Relaxed structures from a DFT study of Ru substituting for Al at the coincidence interface of RuAl(110) with N-terminated TiN(111)

They can include metastable forms and reference structures, such as a clean host or a free molecule. Learned potentials proposed many of the starting structures, and made any amorphous part.

A periodic cell (Al77N84Ru79Ti63, net moment 2.4 μB), relaxed in r2SCAN with the first 68 atoms held:
303
Lattice="-2.9827 8.4365 0 -17.8964 -4.2182 0 0.0428 -0.6317 20.9972" pbc="T T T"
Ti -6.276 -0.769 17.341
Ti -1.321 0.802 17.264
Ti -15.205 1.019 17.34
Ti -4.257 1.421 17.283
Ti -18.213 1.636 17.342
Ti -11.225 5.445 17.327
Ti -3.301 6.458 17.33
Ti -16.229 -4.036 17.393
Ti -11.24 -2.417 17.398
Ti -17.233 -1.185 17.447
Ti -9.238 -0.168 17.371
Ti -12.188 0.432 17.402
Ti -7.21 2.055 17.411
Ti -16.2 3.789 17.416
Ti -5.223 4.242 17.444
Ti -8.235 4.855 17.353
Ti -6.272 7.06 17.384
Ti -14.247 -1.791 17.511
Ti -10.185 2.658 17.452
Ti -13.209 3.204 17.458
Ti -2.273 3.633 17.485
N -17.883 -4.485 18.329
N -19.894 1.172 18.316
N -3.921 3.05 18.325
N -17.866 3.3 18.32
N -6.909 3.782 18.322
N -18.877 -1.853 18.401
N -2.942 0.342 18.428
N -14.887 2.618 18.404
N -9.933 4.431 18.433
N -4.916 5.973 18.383
N -15.898 -2.361 18.492
N -10.828 -0.698 18.526
N -16.986 0.495 18.493
N -5.899 0.877 18.505
N -8.864 1.602 18.53
N -11.845 2.06 18.506
N -12.892 4.904 18.521
N -12.853 -2.908 18.565
N -7.933 -1.406 18.616
N -13.88 -0.031 18.613
N -7.905 6.545 18.618
Ru -12.301 -0.96 19.931
Ru -15.267 -0.964 19.99
Ru -9.402 -0.799 20.03
Ru -6.415 -0.804 19.986
Al -1.974 1.276 20.005
Ru -18.279 -0.886 20.083
Ru -3.489 -0.833 20.1
Al -13.861 1.266 20.127
Ru -9.4 3.31 20.069
Ru -12.399 3.364 20.076
Al -10.833 5.459 20.068
Al -16.813 -3.007 20.161
Al -10.811 -3.02 20.215
Al -19.839 1.221 20.199
Al -16.813 1.253 20.227
Al -10.934 1.277 20.153
Al -7.927 1.266 20.227
Al -4.974 1.277 20.187
Ru -18.278 3.332 20.22
Ru -3.528 3.348 20.229
Ru -15.349 3.351 20.187
Ru -6.46 3.392 20.171
Al -7.901 5.463 20.235
Al -4.966 5.511 20.235
Ru -3.383 7.598 20.181
Al -13.825 -3.034 20.267
Ru -18.41 -2.355 1.167
Ru -15.409 -2.361 1.218
Ru -12.381 -2.332 1.227
Al -13.909 -0.258 1.244
Ru -15.362 1.836 1.176
Ru -12.411 1.837 1.157
Ru -9.447 1.837 1.207
Ru -18.371 1.868 1.204
Ru -6.459 1.868 1.217
Ru -3.456 1.9 1.181
Al -13.863 3.975 1.244
Al -10.918 3.969 1.205
Ru -12.384 6.115 1.183
Ru -9.46 6.1 1.154
Ru -6.48 6.097 1.242
Ru -3.477 6.084 1.209
Al -16.874 -0.254 1.25
Al -10.929 -0.241 1.262
Al -7.912 -0.237 1.275
Al -4.964 -0.226 1.271
Al -2.026 -0.235 1.264
Al -19.901 3.974 1.314
Al -16.862 3.974 1.318
Al -7.978 3.976 1.274
Al -4.989 3.99 1.347
Al -1.932 3.986 1.274
Al -16.914 -2.351 3.327
Al -13.899 -2.356 3.34
Al -10.894 -2.351 3.334
Ru -15.395 -0.248 3.341
Ru -12.41 -0.243 3.341
Al -19.87 1.875 3.338
Al -16.866 1.87 3.309
Al -13.899 1.864 3.317
Al -10.931 1.864 3.325
Al -7.935 1.869 3.339
Al -4.944 1.88 3.336
Al -1.982 1.875 3.33
Ru -15.37 3.978 3.349
Ru -12.401 3.972 3.318
Ru -9.447 3.975 3.331
Al -10.914 6.087 3.324
Al -7.965 6.089 3.331
Al -4.975 6.091 3.327
Ru -18.375 -0.231 3.363
Ru -9.423 -0.242 3.355
Ru -6.446 -0.235 3.351
Ru -3.479 -0.226 3.358
Ru -18.374 3.972 3.374
Ru -6.468 3.976 3.374
Ru -3.46 3.988 3.375
Ru -3.488 8.195 3.368
Ru -15.385 -2.353 5.44
Ru -9.421 -2.352 5.442
Ru -12.389 -2.349 5.441
Ru -15.406 1.874 5.441
Ru -12.423 1.875 5.425
Ru -9.414 1.878 5.422
Ru -9.434 6.088 5.444
Ru -6.446 6.096 5.44
Ru -18.397 -2.34 5.462
Al -16.886 -0.245 5.468
Al -13.903 -0.238 5.457
Al -10.917 -0.233 5.452
Al -7.913 -0.234 5.465
Al -4.966 -0.238 5.473
Al -2.006 -0.223 5.461
Ru -18.384 1.872 5.476
Ru -6.435 1.876 5.465
Ru -3.488 1.886 5.482
Al -19.871 3.997 5.455
Al -16.855 3.986 5.469
Al -13.894 3.977 5.47
Al -10.934 3.976 5.459
Al -7.943 3.988 5.461
Al -4.953 3.991 5.473
Al -1.983 3.977 5.475
Ru -3.462 6.1 5.47
Al -16.888 -2.351 7.483
Al -13.85 -2.315 7.508
Al -10.873 -2.345 7.541
Ru -9.4 -0.245 7.549
Al -13.945 1.87 7.524
Al -10.89 1.868 7.453
Al -7.904 1.874 7.523
Al -2.035 1.887 7.548
Al -10.916 6.076 7.526
Al -7.966 6.085 7.519
Al -4.961 6.099 7.548
Ru -6.423 -0.254 7.644
Ru -3.496 -0.26 7.612
Ru -18.41 -0.211 7.622
Ru -15.404 -0.234 7.59
Ru -12.397 -0.222 7.583
Ru -0.517 -0.236 7.565
Ru -19.869 1.898 7.59
Al -16.883 1.882 7.555
Al -4.979 1.865 7.592
Ru -18.347 3.993 7.588
Ru -15.371 3.998 7.631
Ru -12.426 3.958 7.615
Ru -9.419 3.983 7.58
Ru -6.427 4.007 7.593
Ru -3.47 4.019 7.656
Al -19.9 4.025 9.544
Ru -12.432 -2.358 9.64
Ru -18.391 -2.344 9.583
Ru -15.447 -2.341 9.578
Al -16.898 -0.27 9.572
Al -10.866 -0.278 9.554
Al -13.893 -0.218 9.594
Al -7.939 -0.246 9.562
Al -2.055 -0.188 9.579
Ru -9.376 1.827 9.627
Ru -12.316 1.872 9.566
Al -10.866 3.94 9.606
Al -7.91 3.951 9.57
Ru -9.364 -2.383 9.699
Al -5.009 -0.24 9.727
Ru -15.439 1.896 9.703
Ru -6.441 1.903 9.729
Ru -3.446 1.862 9.71
Al -4.925 3.941 9.658
Al -16.895 4.028 9.662
Al -1.976 3.958 9.699
Ru -18.393 1.942 9.823
Al -13.861 3.948 9.78
Ru -9.428 6.019 9.811
Ru -6.453 6.022 9.768
Ru -3.562 6.192 9.874
N -7.938 -1.337 11.176
N 0.001 -0.341 11.235
N -1.948 5.239 11.199
N -7.916 6.611 11.186
N -2.956 0.306 11.271
N -16.778 0.494 11.307
N -3.996 3.151 11.289
N -17.842 3.351 11.311
N -6.98 3.601 11.269
N -9.944 4.329 11.29
N -5.03 5.894 11.287
N -18.85 -1.63 11.383
N -10.938 -0.775 11.399
N -5.91 0.775 11.364
N -14.867 2.841 11.402
N -12.902 4.864 11.364
N -12.882 -2.974 11.47
N -15.877 -2.319 11.482
N -13.851 -0.187 11.48
N -8.934 1.42 11.474
N -11.922 2.152 11.473
Ti -10.622 0.96 12.349
Ti -13.574 1.573 12.305
Ti -2.632 2.002 12.337
Ti -16.509 2.167 12.35
Ti -5.657 2.546 12.349
Ti -19.489 2.766 12.303
Ti -14.53 -3.413 12.411
Ti -17.543 -2.802 12.377
Ti -9.572 -1.856 12.412
Ti -7.609 0.349 12.444
Ti -8.633 3.149 12.383
Ti -3.659 4.78 12.389
Ti -6.605 5.371 12.429
Ti -4.601 7.615 12.389
Ti -12.545 -1.253 12.469
Ti -15.528 -0.651 12.452
Ti -4.62 -0.239 12.47
Ti -18.531 -0.042 12.473
Ti -11.587 3.783 12.51
Ti -14.522 4.401 12.534
Ti -9.566 5.973 12.458
N -1.316 0.84 13.637
N -18.191 1.66 13.636
N -2.298 3.656 13.649
N -5.281 4.228 13.641
N -3.29 6.452 13.608
N -6.279 7.036 13.643
N -16.224 -4.017 13.674
N -11.219 -2.378 13.748
N -14.213 -1.805 13.744
N -17.199 -1.183 13.694
N -6.279 -0.795 13.685
N -9.252 -0.191 13.713
N -12.223 0.426 13.738
N -15.202 1.044 13.697
N -4.287 1.442 13.656
N -7.262 2.02 13.681
N -10.239 2.624 13.714
N -13.212 3.225 13.742
N -16.204 3.837 13.738
N -8.256 4.832 13.654
N -11.229 5.462 13.692
Ti -17.867 -4.545 14.817
Ti -2.971 0.263 14.841
Ti -15.886 -2.305 14.933
Ti -18.877 -1.715 14.871
Ti -7.907 -1.326 14.907
Ti -10.862 -0.724 14.928
Ti -13.875 -0.132 14.937
Ti -16.872 0.493 14.899
Ti -5.949 0.877 14.889
Ti -19.866 1.115 14.863
Ti -8.915 1.495 14.926
Ti -11.903 2.093 14.937
Ti -14.862 2.698 14.929
Ti -3.94 3.11 14.856
Ti -17.856 3.291 14.869
Ti -6.932 3.708 14.87
Ti -9.899 4.326 14.908
Ti -4.982 5.929 14.867
Ti -7.942 6.529 14.89
Ti -12.892 -2.905 14.981
Ti -12.875 4.942 14.953
N -1.644 -0.852 16.047
N -14.533 -3.435 16.128
N -17.537 -2.852 16.063
N -4.616 -0.258 16.103
N -18.538 -0.061 16.101
N -7.592 0.37 16.145
N -13.548 1.546 16.149
N -2.632 1.978 16.053
N -16.541 2.163 16.106
N -5.606 2.579 16.081
N -19.531 2.793 16.053
N -8.583 3.183 16.116
N -11.559 3.763 16.14
N -3.622 4.777 16.058
N -6.595 5.395 16.08
N -9.567 6 16.111
N -9.567 -1.83 16.155
N -12.556 -1.249 16.19
N -15.546 -0.676 16.167
N -10.565 0.976 16.159
N -14.529 4.361 16.157

A slab (Al77N84Ru79Ti63), relaxed in r2SCAN with the first 68 atoms held:
303
Lattice="-2.9827 8.4365 0 -17.8964 -4.2182 0 0 0 32.23" pbc="T T F"
Ti -1.321 0.802 12.336
Ti -6.276 -0.769 12.412
Ti -9.238 -0.168 12.442
Ti -15.205 1.019 12.412
Ti -4.257 1.421 12.355
Ti -18.213 1.636 12.414
Ti -8.235 4.855 12.425
Ti -11.225 5.445 12.398
Ti -3.301 6.458 12.401
Ti -11.24 -2.417 12.469
Ti -17.233 -1.185 12.519
Ti -12.188 0.432 12.473
Ti -7.21 2.055 12.483
Ti -10.185 2.658 12.524
Ti -13.209 3.204 12.53
Ti -16.2 3.789 12.487
Ti -5.223 4.242 12.515
Ti -19.212 4.401 12.464
Ti -6.272 7.06 12.455
Ti -14.247 -1.791 12.582
Ti -2.273 3.633 12.556
N -3.921 3.05 13.396
N -17.866 3.3 13.392
N -6.909 3.782 13.394
N -1.998 5.39 13.387
N -2.969 8.17 13.4
N -2.942 0.342 13.499
N -0.981 2.365 13.473
N -14.887 2.618 13.476
N -9.933 4.431 13.505
N -4.916 5.973 13.455
N -12.853 -2.908 13.636
N -15.898 -2.361 13.563
N -10.828 -0.698 13.597
N -16.986 0.495 13.564
N -5.899 0.877 13.577
N -8.864 1.602 13.601
N -11.845 2.06 13.577
N -12.892 4.904 13.593
N -7.933 -1.406 13.687
N -13.88 -0.031 13.684
N -7.905 6.545 13.69
Ru -12.301 -0.96 15.003
Ru -15.267 -0.964 15.062
Ru -9.402 -0.799 15.101
Ru -6.415 -0.804 15.058
Al -1.974 1.276 15.077
Ru -9.4 3.31 15.141
Ru -12.399 3.364 15.148
Al -10.833 5.459 15.139
Al -16.813 -3.007 15.232
Ru -18.279 -0.886 15.155
Al -13.861 1.266 15.199
Al -10.934 1.277 15.225
Ru -6.46 3.392 15.242
Ru -6.472 7.604 15.171
Al -13.825 -3.034 15.338
Al -16.813 1.253 15.299
Al -7.927 1.266 15.298
Al -4.974 1.277 15.258
Ru -18.278 3.332 15.291
Ru -3.528 3.348 15.3
Ru -15.349 3.351 15.258
Al -13.794 5.417 15.286
Al -1.943 5.439 15.27
Al -7.901 5.463 15.307
Al -4.966 5.511 15.307
Ru -3.383 7.598 15.253
N -15.862 -2.291 6.54
N -7.932 -1.292 6.541
N -2.956 0.321 6.5
N -16.857 0.518 6.537
N -5.947 0.921 6.52
N -8.925 1.518 6.549
N -0.954 2.533 6.512
N -3.948 3.134 6.51
N -17.85 3.334 6.534
N -6.937 3.728 6.522
N -9.92 4.326 6.541
N -1.95 5.341 6.513
N -4.942 5.941 6.506
N -7.933 6.54 6.517
N -2.943 8.157 6.505
N -12.888 -2.898 6.559
N -10.907 -0.689 6.56
N -13.879 -0.087 6.559
N -11.898 2.117 6.563
N -14.872 2.724 6.558
N -12.898 4.931 6.558
Ti -2.617 2.022 7.247
Ti -4.607 7.643 7.237
Ti -14.541 -3.407 7.305
Ti -17.523 -2.799 7.264
Ti -9.58 -1.805 7.302
Ti -12.555 -1.201 7.317
Ti -15.535 -0.594 7.299
Ti -4.616 -0.192 7.252
Ti -18.522 0.012 7.269
Ti -7.596 0.407 7.294
Ti -10.57 1.007 7.322
Ti -13.548 1.609 7.317
Ti -16.531 2.217 7.289
Ti -5.604 2.622 7.268
Ti -19.515 2.822 7.255
Ti -8.588 3.219 7.293
Ti -11.57 3.817 7.309
Ti -14.55 4.422 7.317
Ti -3.614 4.832 7.263
Ti -6.6 5.428 7.265
Ti -9.584 6.028 7.278
N -17.191 -1.181 8.83
N -6.275 -0.771 8.814
N -9.256 -0.168 8.844
N -1.297 0.831 8.792
N -4.285 1.433 8.797
N -18.181 1.626 8.824
N -7.264 2.037 8.829
N -2.278 3.647 8.799
N -16.194 3.842 8.845
N -5.276 4.248 8.796
N -19.182 4.445 8.815
N -8.261 4.843 8.814
N -11.241 5.444 8.837
N -3.276 6.45 8.797
N -6.273 7.054 8.795
N -11.236 -2.387 8.858
N -14.208 -1.79 8.858
N -12.23 0.42 8.861
N -15.201 1.017 8.852
N -10.243 2.634 8.852
N -13.215 3.235 8.858
Ti -2.967 0.285 9.872
Ti -16.838 0.489 9.937
Ti -5.959 0.9 9.931
Ti -0.97 2.509 9.912
Ti -3.957 3.105 9.932
Ti -17.835 3.294 9.937
Ti -6.926 3.719 9.95
Ti -9.91 4.327 9.944
Ti -1.953 5.312 9.922
Ti -4.971 5.922 9.925
Ti -7.962 6.53 9.937
Ti -2.923 8.119 9.873
Ti -12.879 -2.907 9.996
Ti -15.856 -2.313 9.977
Ti -7.938 -1.312 9.962
Ti -10.868 -0.714 9.985
Ti -13.838 -0.126 9.979
Ti -8.911 1.513 9.996
Ti -11.892 2.108 9.993
Ti -14.867 2.702 9.97
Ti -12.897 4.931 9.97
N -17.523 -2.856 11.131
N -2.616 1.968 11.119
N -19.529 2.787 11.119
N -3.614 4.774 11.133
N -6.596 5.405 11.148
N -4.628 7.589 11.108
N -9.574 -1.839 11.206
N -12.56 -1.253 11.249
N -15.541 -0.675 11.231
N -4.615 -0.253 11.157
N -18.524 -0.066 11.171
N -7.584 0.37 11.21
N -10.566 0.978 11.226
N -13.549 1.544 11.21
N -16.536 2.158 11.172
N -5.601 2.583 11.156
N -8.591 3.196 11.189
N -11.568 3.767 11.205
N -14.53 4.357 11.218
N -17.51 4.993 11.196
N -9.571 6.003 11.164
Ru -15.319 1.202 17.249
Ru -12.37 1.204 17.226
Ru -0.472 1.229 17.235
Ru -9.418 5.467 17.227
Ru -15.368 -2.992 17.286
Al -16.83 -0.887 17.312
Al -13.864 -0.892 17.31
Al -10.89 -0.875 17.33
Al -7.873 -0.868 17.347
Al -4.924 -0.862 17.342
Ru -18.329 1.231 17.276
Ru -9.405 1.206 17.277
Ru -6.417 1.233 17.292
Ru -3.415 1.259 17.252
Al -13.822 3.342 17.313
Al -10.877 3.336 17.275
Al -7.932 3.341 17.34
Al -1.894 3.351 17.336
Ru -3.437 5.449 17.287
Ru -15.322 5.47 17.299
Ru -12.341 5.484 17.253
Ru -6.435 5.463 17.319
Al -4.966 7.564 17.328
Al -19.862 3.338 17.372
Al -16.818 3.34 17.385
Al -4.947 3.353 17.418
Al -16.868 -2.986 19.392
Al -13.864 -2.988 19.409
Ru -18.334 -0.876 19.418
Ru -15.356 -0.878 19.404
Ru -12.373 -0.875 19.412
Ru -9.39 -0.876 19.426
Ru -6.405 -0.869 19.427
Al -16.836 1.236 19.394
Al -13.853 1.232 19.398
Al -10.889 1.232 19.396
Al -7.909 1.232 19.417
Al -4.908 1.242 19.409
Al -1.934 1.237 19.394
Ru -18.348 3.345 19.427
Ru -15.333 3.343 19.415
Ru -12.361 3.342 19.385
Ru -9.399 3.343 19.397
Ru -3.416 3.342 19.443
Al -4.923 5.449 19.424
Al -13.841 5.453 19.415
Al -10.875 5.455 19.402
Al -7.923 5.455 19.407
Al -1.937 5.454 19.411
Ru -6.412 7.568 19.431
Ru -3.443 7.565 19.432
Ru -6.431 3.339 19.452
Ru -15.361 -2.985 21.522
Al -16.84 -0.874 21.523
Al -13.863 -0.877 21.511
Al -10.886 -0.878 21.516
Al -7.902 -0.873 21.53
Al -4.919 -0.865 21.538
Ru -18.338 1.228 21.522
Ru -15.354 1.246 21.525
Ru -12.365 1.248 21.528
Ru -9.396 1.233 21.527
Ru -6.414 1.24 21.54
Ru -3.423 1.24 21.535
Ru -0.44 1.233 21.532
Al -19.825 3.34 21.534
Al -16.86 3.338 21.492
Al -13.851 3.341 21.512
Al -10.865 3.348 21.491
Al -7.927 3.345 21.541
Al -4.92 3.347 21.537
Al -1.926 3.342 21.535
Ru -15.358 5.434 21.531
Ru -12.366 5.44 21.534
Ru -9.389 5.463 21.531
Ru -6.42 5.454 21.54
Ru -3.425 5.453 21.54
Al -4.92 7.562 21.541
Al -16.831 -2.997 23.64
Al -13.87 -2.978 23.617
Ru -18.333 -0.887 23.625
Ru -15.354 -0.879 23.618
Ru -12.375 -0.875 23.617
Ru -9.392 -0.87 23.625
Ru -6.413 -0.857 23.632
Al -19.812 1.234 23.641
Al -16.849 1.218 23.612
Al -13.862 1.215 23.605
Al -10.88 1.229 23.624
Al -4.918 1.244 23.642
Al -1.931 1.229 23.642
Al -7.92 1.251 23.644
Ru -18.297 3.336 23.629
Ru -3.423 3.347 23.629
Ru -9.436 3.351 23.636
Ru -6.424 3.35 23.628
Al -13.863 5.473 23.608
Al -10.876 5.472 23.622
Al -4.92 5.455 23.644
Ru -6.412 7.565 23.632
Ru -3.412 7.557 23.627
Ru -15.341 3.342 23.655
Ru -12.385 3.347 23.658
Al -7.919 5.456 23.651
Ru -15.317 -3.003 25.729
Al -16.83 -0.911 25.712
Al -13.864 -0.876 25.701
Al -10.887 -0.87 25.703
Al -4.93 -0.875 25.717
Al -7.916 -0.834 25.718
Ru -18.286 1.228 25.725
Ru -15.344 1.243 25.702
Ru -6.417 1.249 25.731
Ru -3.425 1.236 25.731
Ru -0.431 1.222 25.73
Ru -12.396 1.252 25.708
Ru -9.433 1.254 25.736
Al -19.809 3.329 25.715
Ru -13.864 3.345 25.703
Al -4.921 3.349 25.709
Al -1.918 3.345 25.711
Al -7.922 3.359 25.719
Ru -15.337 5.436 25.704
Ru -3.415 5.448 25.728
Ru -12.387 5.452 25.708
Ru -9.443 5.463 25.735
Ru -6.416 5.456 25.734
Al -4.912 7.557 25.71
Al -16.814 3.34 25.782
Al -10.918 3.351 25.788

A slab (Al77N84Ru79Ti63), relaxed in r2SCAN with the first 68 atoms held:
303
Lattice="-2.9827 8.4365 0 -17.8964 -4.2182 0 0 0 32.23" pbc="T T F"
Ti -1.321 0.802 12.336
Ti -6.276 -0.769 12.412
Ti -9.238 -0.168 12.442
Ti -15.205 1.019 12.412
Ti -4.257 1.421 12.355
Ti -18.213 1.636 12.414
Ti -8.235 4.855 12.425
Ti -11.225 5.445 12.398
Ti -3.301 6.458 12.401
Ti -11.24 -2.417 12.469
Ti -17.233 -1.185 12.519
Ti -12.188 0.432 12.473
Ti -7.21 2.055 12.483
Ti -10.185 2.658 12.524
Ti -13.209 3.204 12.53
Ti -16.2 3.789 12.487
Ti -5.223 4.242 12.515
Ti -19.212 4.401 12.464
Ti -6.272 7.06 12.455
Ti -14.247 -1.791 12.582
Ti -2.273 3.633 12.556
N -3.921 3.05 13.396
N -17.866 3.3 13.392
N -6.909 3.782 13.394
N -1.998 5.39 13.387
N -2.969 8.17 13.4
N -2.942 0.342 13.499
N -0.981 2.365 13.473
N -14.887 2.618 13.476
N -9.933 4.431 13.505
N -4.916 5.973 13.455
N -12.853 -2.908 13.636
N -15.898 -2.361 13.563
N -10.828 -0.698 13.597
N -16.986 0.495 13.564
N -5.899 0.877 13.577
N -8.864 1.602 13.601
N -11.845 2.06 13.577
N -12.892 4.904 13.593
N -7.933 -1.406 13.687
N -13.88 -0.031 13.684
N -7.905 6.545 13.69
Ru -12.301 -0.96 15.003
Ru -15.267 -0.964 15.062
Ru -9.402 -0.799 15.101
Ru -6.415 -0.804 15.058
Al -1.974 1.276 15.077
Ru -9.4 3.31 15.141
Ru -12.399 3.364 15.148
Al -10.833 5.459 15.139
Al -16.813 -3.007 15.232
Ru -18.279 -0.886 15.155
Al -13.861 1.266 15.199
Al -10.934 1.277 15.225
Ru -6.46 3.392 15.242
Ru -6.472 7.604 15.171
Al -13.825 -3.034 15.338
Al -16.813 1.253 15.299
Al -7.927 1.266 15.298
Al -4.974 1.277 15.258
Ru -18.278 3.332 15.291
Ru -3.528 3.348 15.3
Ru -15.349 3.351 15.258
Al -13.794 5.417 15.286
Al -1.943 5.439 15.27
Al -7.901 5.463 15.307
Al -4.966 5.511 15.307
Ru -3.383 7.598 15.253
N -15.862 -2.291 6.54
N -7.933 -1.292 6.541
N -2.956 0.321 6.5
N -16.857 0.519 6.537
N -5.948 0.921 6.52
N -8.926 1.519 6.55
N -0.954 2.533 6.512
N -3.948 3.134 6.51
N -17.85 3.335 6.534
N -6.938 3.728 6.523
N -9.92 4.326 6.541
N -1.95 5.342 6.513
N -4.942 5.941 6.506
N -7.933 6.54 6.518
N -2.943 8.158 6.506
N -12.888 -2.898 6.559
N -10.907 -0.689 6.56
N -13.879 -0.087 6.559
N -11.898 2.117 6.564
N -14.872 2.725 6.558
N -12.898 4.931 6.558
Ti -2.617 2.022 7.247
Ti -4.607 7.643 7.237
Ti -14.542 -3.407 7.305
Ti -17.524 -2.799 7.264
Ti -9.581 -1.805 7.302
Ti -12.555 -1.201 7.317
Ti -15.535 -0.594 7.3
Ti -4.616 -0.192 7.252
Ti -18.522 0.012 7.269
Ti -7.596 0.407 7.294
Ti -10.57 1.007 7.322
Ti -13.549 1.609 7.317
Ti -16.532 2.217 7.289
Ti -5.604 2.622 7.268
Ti -19.516 2.822 7.255
Ti -8.589 3.219 7.293
Ti -11.571 3.818 7.309
Ti -14.55 4.423 7.317
Ti -3.614 4.832 7.263
Ti -6.6 5.428 7.265
Ti -9.584 6.028 7.278
N -17.191 -1.181 8.83
N -6.275 -0.77 8.814
N -9.256 -0.168 8.844
N -1.297 0.831 8.792
N -4.285 1.433 8.798
N -18.181 1.627 8.824
N -7.264 2.037 8.829
N -2.278 3.647 8.799
N -16.195 3.843 8.845
N -5.276 4.248 8.796
N -19.182 4.446 8.815
N -8.261 4.843 8.814
N -11.241 5.444 8.837
N -3.276 6.45 8.797
N -6.273 7.054 8.796
N -11.236 -2.387 8.858
N -14.208 -1.79 8.858
N -12.23 0.42 8.861
N -15.201 1.017 8.852
N -10.243 2.634 8.852
N -13.215 3.235 8.858
Ti -2.968 0.286 9.872
Ti -16.839 0.49 9.937
Ti -5.959 0.901 9.931
Ti -0.97 2.51 9.912
Ti -3.957 3.106 9.932
Ti -17.835 3.295 9.937
Ti -9.91 4.327 9.944
Ti -1.953 5.313 9.922
Ti -4.971 5.923 9.926
Ti -7.962 6.53 9.937
Ti -2.923 8.119 9.873
Ti -12.879 -2.907 9.996
Ti -15.857 -2.312 9.978
Ti -7.938 -1.311 9.962
Ti -10.868 -0.714 9.985
Ti -13.838 -0.125 9.979
Ti -8.911 1.514 9.996
Ti -11.892 2.108 9.994
Ti -14.867 2.703 9.97
Ti -6.926 3.719 9.95
Ti -12.897 4.932 9.97
N -17.524 -2.855 11.131
N -2.616 1.968 11.119
N -19.529 2.788 11.119
N -3.614 4.775 11.133
N -6.596 5.405 11.148
N -4.628 7.589 11.108
N -9.574 -1.838 11.206
N -12.56 -1.253 11.249
N -15.541 -0.674 11.231
N -4.615 -0.252 11.157
N -18.524 -0.066 11.171
N -7.584 0.371 11.21
N -10.566 0.978 11.226
N -13.55 1.544 11.211
N -16.536 2.159 11.172
N -5.601 2.583 11.156
N -8.591 3.196 11.189
N -11.568 3.767 11.205
N -14.53 4.357 11.218
N -17.511 4.994 11.196
N -9.571 6.003 11.165
Ru -12.37 1.204 17.232
Ru -0.47 1.229 17.233
Ru -3.414 1.259 17.248
Ru -9.419 5.467 17.225
Ru -15.367 -2.989 17.284
Al -16.829 -0.885 17.311
Al -13.863 -0.889 17.315
Al -10.89 -0.874 17.335
Al -7.875 -0.868 17.346
Al -4.926 -0.862 17.339
Ru -18.328 1.231 17.276
Ru -15.319 1.204 17.253
Ru -9.407 1.203 17.28
Ru -6.419 1.233 17.291
Al -13.821 3.342 17.32
Al -10.877 3.335 17.278
Al -7.937 3.34 17.343
Al -1.893 3.351 17.332
Ru -15.322 5.472 17.299
Ru -12.342 5.484 17.253
Ru -6.437 5.462 17.316
Ru -3.436 5.45 17.284
Al -4.967 7.565 17.325
Al -19.856 3.339 17.373
Al -16.818 3.342 17.386
Al -4.947 3.353 17.414
Al -16.866 -2.985 19.389
Al -13.867 -2.984 19.404
Ru -18.332 -0.872 19.413
Ru -15.356 -0.873 19.407
Ru -12.373 -0.881 19.424
Ru -9.389 -0.883 19.434
Ru -6.405 -0.869 19.424
Al -16.831 1.241 19.396
Al -13.849 1.235 19.402
Al -10.894 1.232 19.406
Al -7.914 1.23 19.416
Al -4.905 1.243 19.401
Al -1.935 1.239 19.387
Ru -18.341 3.349 19.433
Ru -12.359 3.347 19.397
Ru -9.406 3.338 19.406
Ru -6.431 3.338 19.443
Ru -3.414 3.344 19.434
Ru -15.337 3.354 19.423
Al -4.924 5.45 19.415
Al -13.84 5.452 19.413
Al -10.871 5.454 19.397
Al -7.927 5.452 19.405
Al -1.935 5.459 19.407
Ru -6.414 7.568 19.424
Ru -3.444 7.568 19.424
Ru -15.353 -2.98 21.52
Al -16.845 -0.87 21.521
Al -13.867 -0.87 21.521
Al -10.881 -0.882 21.536
Al -7.898 -0.876 21.529
Al -4.918 -0.871 21.531
Ru -18.336 1.238 21.517
Ru -15.359 1.245 21.528
Ru -12.372 1.233 21.545
Ru -9.39 1.223 21.537
Ru -6.406 1.236 21.527
Ru -3.423 1.241 21.526
Ru -0.445 1.239 21.522
Al -19.836 3.346 21.521
Al -16.84 3.35 21.517
Al -13.853 3.349 21.521
Al -10.885 3.339 21.518
Al -7.916 3.342 21.529
Al -4.918 3.346 21.523
Al -1.928 3.351 21.525
Ru -15.34 5.456 21.542
Ru -12.38 5.451 21.543
Ru -9.4 5.454 21.529
Ru -6.416 5.454 21.528
Ru -3.429 5.456 21.527
Al -4.922 7.565 21.53
Al -16.853 -2.982 23.625
Al -13.88 -2.977 23.624
Ru -18.344 -0.881 23.619
Ru -15.354 -0.871 23.612
Ru -12.376 -0.869 23.638
Ru -9.382 -0.873 23.644
Ru -6.412 -0.867 23.621
Al -16.872 1.213 23.628
Al -10.86 1.221 23.632
Al -4.917 1.24 23.629
Al -1.936 1.233 23.631
Al -13.889 1.252 23.627
Al -7.875 1.261 23.636
Ru -18.333 3.344 23.61
Ru -15.363 3.347 23.634
Ru -12.372 3.344 23.636
Ru -9.398 3.344 23.618
Ru -3.426 3.348 23.617
Ru -6.404 3.357 23.622
Al -10.867 5.452 23.635
Al -7.898 5.457 23.633
Al -4.917 5.462 23.629
Al -1.931 5.454 23.621
Ru -6.411 7.568 23.623
Ru -3.423 7.565 23.619
Ru -13.864 5.454 23.793
Ru -15.371 -2.971 25.716
Al -16.849 -0.856 25.704
Al -7.852 -0.857 25.725
Al -4.914 -0.882 25.708
Al -13.904 -0.841 25.71
Ru -18.358 1.235 25.727
Ru -12.376 1.237 25.688
Ru -9.381 1.205 25.716
Ru -6.385 1.244 25.733
Ru -3.43 1.235 25.723
Ru -0.447 1.242 25.726
Ru -15.368 1.273 25.709
Al -16.894 3.335 25.715
Al -10.849 3.316 25.713
Al -7.899 3.333 25.708
Al -1.941 3.342 25.706
Al -19.832 3.355 25.7
Al -4.906 3.353 25.707
Ru -9.379 5.446 25.726
Ru -6.402 5.448 25.728
Ru -3.419 5.458 25.718
Al -4.915 7.564 25.709
Al -10.889 -0.901 25.756
Al -13.861 3.378 25.752
Ru -15.442 5.459 25.755
Ru -12.29 5.455 25.761
